Relaxed crystal structures

KCu3O4 (P4/mmm), relaxed in HSE06:
{"group": "P4/mmm", "cell": {"a": 5.444, "c": 4.08}, "sites": [["K", "1d", 0.5, 0.5, 0.5], ["Cu", "1a", 0, 0, 0], ["Cu", "2f", 0, 0.5, 0], ["O", "4j", 0.2339, 0.2339, 0]]}

KCuMn2F6 (R32), relaxed in r2SCAN:
{"group": "R32", "cell": {"a": 5.667, "c": 14.559}, "sites": [["K", "3a", 0, 0, 0], ["Cu", "3b", 0, 0, 0.5], ["Mn", "6c", 0, 0, 0.249], ["F", "9d", 0.4461, 0, 0], ["F", "9e", 0.6298, 0, 0.5]]}

K2Cu2NiO4 (C2/m), relaxed in r2SCAN:
{"group": "C2/m", "cell": {"a": 10.06, "b": 5.47, "c": 5.333, "beta": 108.04}, "sites": [["K", "4i", 0.1912, 0, 0.6557], ["Cu", "2a", 0, 0, 0], ["Cu", "2d", 0, 0.5, 0.5], ["Ni", "2b", 0, 0.5, 0], ["O", "8j", 0.0405, 0.2639, 0.258]]}

K2Cu2ZnO4 (I4/mmm), relaxed in r2SCAN:
{"group": "I4/mmm", "cell": {"a": 5.566, "c": 9.605}, "sites": [["K", "4e", 0, 0, 0.3199], ["Zn", "2a", 0, 0, 0], ["Cu", "4c", 0, 0.5, 0], ["O", "8h", 0.2462, 0.2462, 0]]}
